Relaxed structures: Fm-3m Al(100) on Aem2 Ta3S2(010)

16 cells of Al(100) on 3 of Ta3S2(010), with [011] along [001]; the film is strained by −0.1% and −0.3% in the plane and +0.4% along its normal. The learned potential PET-MAD placed the film on the substrate, for up to three pairs of terminations. DFT then relaxed up to 6 Å on each side of the interface, with the rest of the substrate held and the rest of the film rigid, and the same atoms of each slab alone.

The interface (Al96S48Ta72), relaxed in r2SCAN+rVV10:
216
Lattice="5.6194 0 0 0 22.4289 0 0 0 43.2" pbc="T T F"
S 3.409 1.159 7.571
S 0.596 6.31 7.569
S 3.409 8.636 7.571
S 0.596 13.786 7.569
S 3.409 16.112 7.571
S 0.596 21.263 7.569
Ta 1.389 0.734 8.882
S 0.696 3.051 8.857
S 3.504 4.421 8.855
Ta 4.198 6.739 8.884
Ta 1.389 8.211 8.882
S 0.696 10.528 8.857
S 3.504 11.897 8.855
Ta 4.198 14.215 8.884
Ta 1.389 15.687 8.882
S 0.696 18.004 8.857
S 3.504 19.374 8.855
Ta 4.198 21.692 8.884
Ta 4.195 2.107 9.79
Ta 1.388 5.37 9.789
Ta 4.195 9.583 9.79
Ta 1.388 12.846 9.789
Ta 4.195 17.059 9.79
Ta 1.388 20.322 9.789
Ta 1.304 2.588 11.213
Ta 4.111 4.886 11.212
Ta 1.304 10.064 11.213
Ta 4.111 12.363 11.212
Ta 1.304 17.54 11.213
Ta 4.111 19.839 11.212
Ta 2.759 0.037 11.263
Ta 5.569 7.438 11.26
Ta 2.759 7.513 11.263
Ta 5.569 14.914 11.26
Ta 2.759 14.989 11.263
Ta 5.569 22.391 11.26
Ta 4.247 2.099 12.658
Ta 1.437 5.378 12.658
Ta 4.247 9.575 12.658
Ta 1.437 12.854 12.658
Ta 4.247 17.052 12.658
Ta 1.437 20.33 12.658
S 0.707 3.11 13.53
S 3.517 4.367 13.53
S 0.707 10.586 13.53
S 3.517 11.843 13.53
S 0.707 18.062 13.53
S 3.517 19.319 13.53
Ta 1.398 0.782 13.672
Ta 4.208 6.694 13.672
Ta 1.398 8.258 13.672
Ta 4.208 14.171 13.672
Ta 1.398 15.734 13.672
Ta 4.208 21.647 13.672
S 3.506 1.29 14.833
S 0.696 6.187 14.833
S 3.506 8.766 14.833
S 0.696 13.663 14.833
S 3.506 16.242 14.833
S 0.696 21.139 14.833
S 0.696 1.29 16.227
S 3.506 6.187 16.227
S 0.696 8.766 16.227
S 3.506 13.663 16.227
S 0.696 16.242 16.227
S 3.506 21.139 16.227
Ta 4.208 0.782 17.388
Ta 1.398 6.694 17.388
Ta 4.208 8.258 17.388
Ta 1.398 14.171 17.388
Ta 4.208 15.734 17.388
Ta 1.398 21.647 17.388
S 3.517 3.11 17.53
S 0.707 4.367 17.53
S 3.517 10.586 17.53
S 0.707 11.843 17.53
S 3.517 18.062 17.53
S 0.707 19.319 17.53
Ta 1.437 2.099 18.401
Ta 4.247 5.378 18.401
Ta 1.437 9.575 18.401
Ta 4.247 12.854 18.401
Ta 1.437 17.052 18.401
Ta 4.247 20.33 18.401
Ta 5.603 0.04 19.82
Ta 2.793 7.436 19.82
Ta 5.604 7.519 19.818
Ta 4.111 10.065 19.844
Ta 1.3 12.372 19.849
Ta 2.801 14.91 19.824
Ta 5.611 14.995 19.824
Ta 4.11 17.533 19.849
Ta 1.3 19.84 19.844
Ta 2.794 22.386 19.818
Ta 4.105 2.585 19.851
Ta 1.295 4.891 19.851
Ta 1.422 2.116 21.264
Ta 4.231 5.359 21.264
Ta 1.416 9.605 21.256
Ta 4.243 12.844 21.271
Ta 1.433 17.061 21.271
Ta 4.225 20.3 21.256
Ta 4.201 0.763 22.233
S 3.503 3.091 22.209
S 0.693 4.385 22.208
Ta 1.391 6.712 22.232
Ta 4.201 8.271 22.217
S 3.496 10.587 22.19
S 0.696 11.866 22.207
Ta 1.42 14.187 22.244
Ta 4.229 15.719 22.244
S 3.506 18.04 22.207
S 0.686 19.318 22.19
Ta 1.391 21.634 22.217
S 0.664 1.219 23.43
S 3.473 6.256 23.43
S 0.659 8.736 23.429
S 3.469 21.168 23.43
S 3.492 13.676 23.484
S 0.682 16.229 23.484
Al 0.968 12.161 25.529
Al 3.777 17.729 25.529
Al 3.834 0.98 25.59
Al 3.834 3.701 25.618
Al 1.024 3.76 25.618
Al 1.025 6.481 25.59
Al 1.061 9.42 25.647
Al 3.817 9.363 25.565
Al 3.797 12.104 25.56
Al 0.987 14.869 25.584
Al 3.798 15.021 25.585
Al 0.987 17.786 25.56
Al 1.007 20.528 25.564
Al 3.871 20.469 25.645
Al 1.081 0.929 25.696
Al 3.891 6.529 25.697
Al 2.403 13.525 27.543
Al 5.213 16.365 27.543
Al 2.443 2.338 27.628
Al 5.235 2.329 27.601
Al 2.425 5.132 27.601
Al 5.253 5.122 27.629
Al 2.432 7.942 27.558
Al 5.255 7.959 27.565
Al 2.433 10.744 27.622
Al 5.226 10.742 27.594
Al 5.205 13.523 27.556
Al 2.395 16.367 27.555
Al 2.416 19.148 27.594
Al 5.243 19.145 27.622
Al 2.446 21.93 27.565
Al 5.241 21.947 27.558
Al 1.02 0.918 29.597
Al 3.832 0.924 29.626
Al 1.026 3.737 29.648
Al 3.836 3.723 29.648
Al 1.022 6.537 29.627
Al 3.83 6.542 29.597
Al 1.018 9.34 29.602
Al 3.828 9.344 29.637
Al 3.826 12.145 29.62
Al 1.012 12.156 29.637
Al 1.003 14.944 29.588
Al 3.813 14.945 29.588
Al 1.016 17.744 29.62
Al 3.822 17.733 29.637
Al 1.018 20.545 29.638
Al 3.827 20.55 29.602
Al 2.421 2.329 31.628
Al 5.23 2.329 31.628
Al 2.421 5.132 31.628
Al 5.23 5.132 31.628
Al 2.421 7.936 31.628
Al 5.23 7.936 31.628
Al 2.421 10.739 31.628
Al 5.23 10.739 31.628
Al 2.421 13.543 31.628
Al 5.23 13.543 31.628
Al 2.421 16.346 31.628
Al 5.23 16.346 31.628
Al 2.421 19.15 31.628
Al 5.23 19.15 31.628
Al 2.421 21.954 31.628
Al 5.23 21.954 31.628
Al 1.014 0.925 33.646
Al 3.823 0.925 33.646
Al 1.014 3.729 33.646
Al 3.823 3.729 33.646
Al 1.014 6.532 33.646
Al 3.823 6.532 33.646
Al 1.014 9.336 33.646
Al 3.823 9.336 33.646
Al 1.014 12.14 33.646
Al 3.823 12.14 33.646
Al 1.014 14.943 33.646
Al 3.823 14.943 33.646
Al 1.014 17.747 33.646
Al 3.823 17.747 33.646
Al 1.014 20.55 33.646
Al 3.823 20.55 33.646
Al 2.419 2.325 35.678
Al 5.228 2.325 35.678
Al 2.419 5.129 35.678
Al 5.228 5.129 35.678
Al 2.419 7.933 35.678
Al 5.228 7.933 35.678
Al 2.419 10.736 35.678
Al 5.228 10.736 35.678
Al 2.419 13.54 35.678
Al 5.228 13.54 35.678
Al 2.419 16.343 35.678
Al 5.228 16.343 35.678
Al 2.419 19.147 35.678
Al 5.228 19.147 35.678
Al 2.419 21.951 35.678
Al 5.228 21.951 35.678

The strained slab of Fm-3m Al(100) alone (Al96), relaxed in r2SCAN+rVV10:
96
Lattice="5.6194 0 0 0 22.4289 0 0 0 24" pbc="T T F"
Al 1.001 0.927 6.944
Al 3.811 0.927 6.944
Al 1.001 3.731 6.944
Al 3.811 3.731 6.944
Al 1.001 6.535 6.944
Al 3.811 6.535 6.944
Al 1.001 9.338 6.944
Al 3.811 9.338 6.944
Al 1.001 12.142 6.944
Al 3.811 12.142 6.944
Al 1.001 14.945 6.944
Al 3.811 14.945 6.944
Al 1.001 17.749 6.944
Al 3.811 17.749 6.944
Al 1.001 20.553 6.944
Al 3.811 20.553 6.944
Al 2.406 2.329 8.962
Al 5.216 2.329 8.962
Al 2.406 5.133 8.962
Al 5.216 5.133 8.962
Al 2.406 7.936 8.962
Al 5.216 7.936 8.962
Al 2.406 10.74 8.962
Al 5.216 10.74 8.962
Al 2.406 13.544 8.962
Al 5.216 13.544 8.962
Al 2.406 16.347 8.962
Al 5.216 16.347 8.962
Al 2.406 19.151 8.962
Al 5.216 19.151 8.962
Al 2.406 21.955 8.962
Al 5.216 21.955 8.962
Al 1.002 0.928 11.006
Al 3.811 0.928 11.006
Al 1.002 3.732 11.006
Al 3.811 3.732 11.006
Al 1.002 6.535 11.006
Al 3.811 6.535 11.006
Al 1.002 9.339 11.006
Al 3.811 9.339 11.006
Al 1.002 12.142 11.006
Al 3.811 12.142 11.006
Al 1.002 14.946 11.006
Al 3.811 14.946 11.006
Al 1.002 17.75 11.006
Al 3.811 17.75 11.006
Al 1.002 20.553 11.006
Al 3.811 20.553 11.006
Al 2.407 2.33 13.012
Al 5.216 2.33 13.012
Al 2.407 5.134 13.012
Al 5.216 5.134 13.012
Al 2.407 7.937 13.012
Al 5.216 7.937 13.012
Al 2.407 10.741 13.012
Al 5.216 10.741 13.012
Al 2.407 13.544 13.012
Al 5.216 13.544 13.012
Al 2.407 16.348 13.012
Al 5.216 16.348 13.012
Al 2.407 19.152 13.012
Al 5.216 19.152 13.012
Al 2.407 21.955 13.012
Al 5.216 21.955 13.012
Al 1 0.927 15.029
Al 3.809 0.927 15.029
Al 1 3.73 15.029
Al 3.809 3.73 15.029
Al 1 6.534 15.029
Al 3.809 6.534 15.029
Al 1 9.338 15.029
Al 3.809 9.338 15.029
Al 1 12.141 15.029
Al 3.809 12.141 15.029
Al 1 14.945 15.029
Al 3.809 14.945 15.029
Al 1 17.748 15.029
Al 3.809 17.748 15.029
Al 1 20.552 15.029
Al 3.809 20.552 15.029
Al 2.405 2.327 17.062
Al 5.215 2.327 17.062
Al 2.405 5.131 17.062
Al 5.215 5.131 17.062
Al 2.405 7.934 17.062
Al 5.215 7.934 17.062
Al 2.405 10.738 17.062
Al 5.215 10.738 17.062
Al 2.405 13.541 17.062
Al 5.215 13.541 17.062
Al 2.405 16.345 17.062
Al 5.215 16.345 17.062
Al 2.405 19.149 17.062
Al 5.215 19.149 17.062
Al 2.405 21.952 17.062
Al 5.215 21.952 17.062
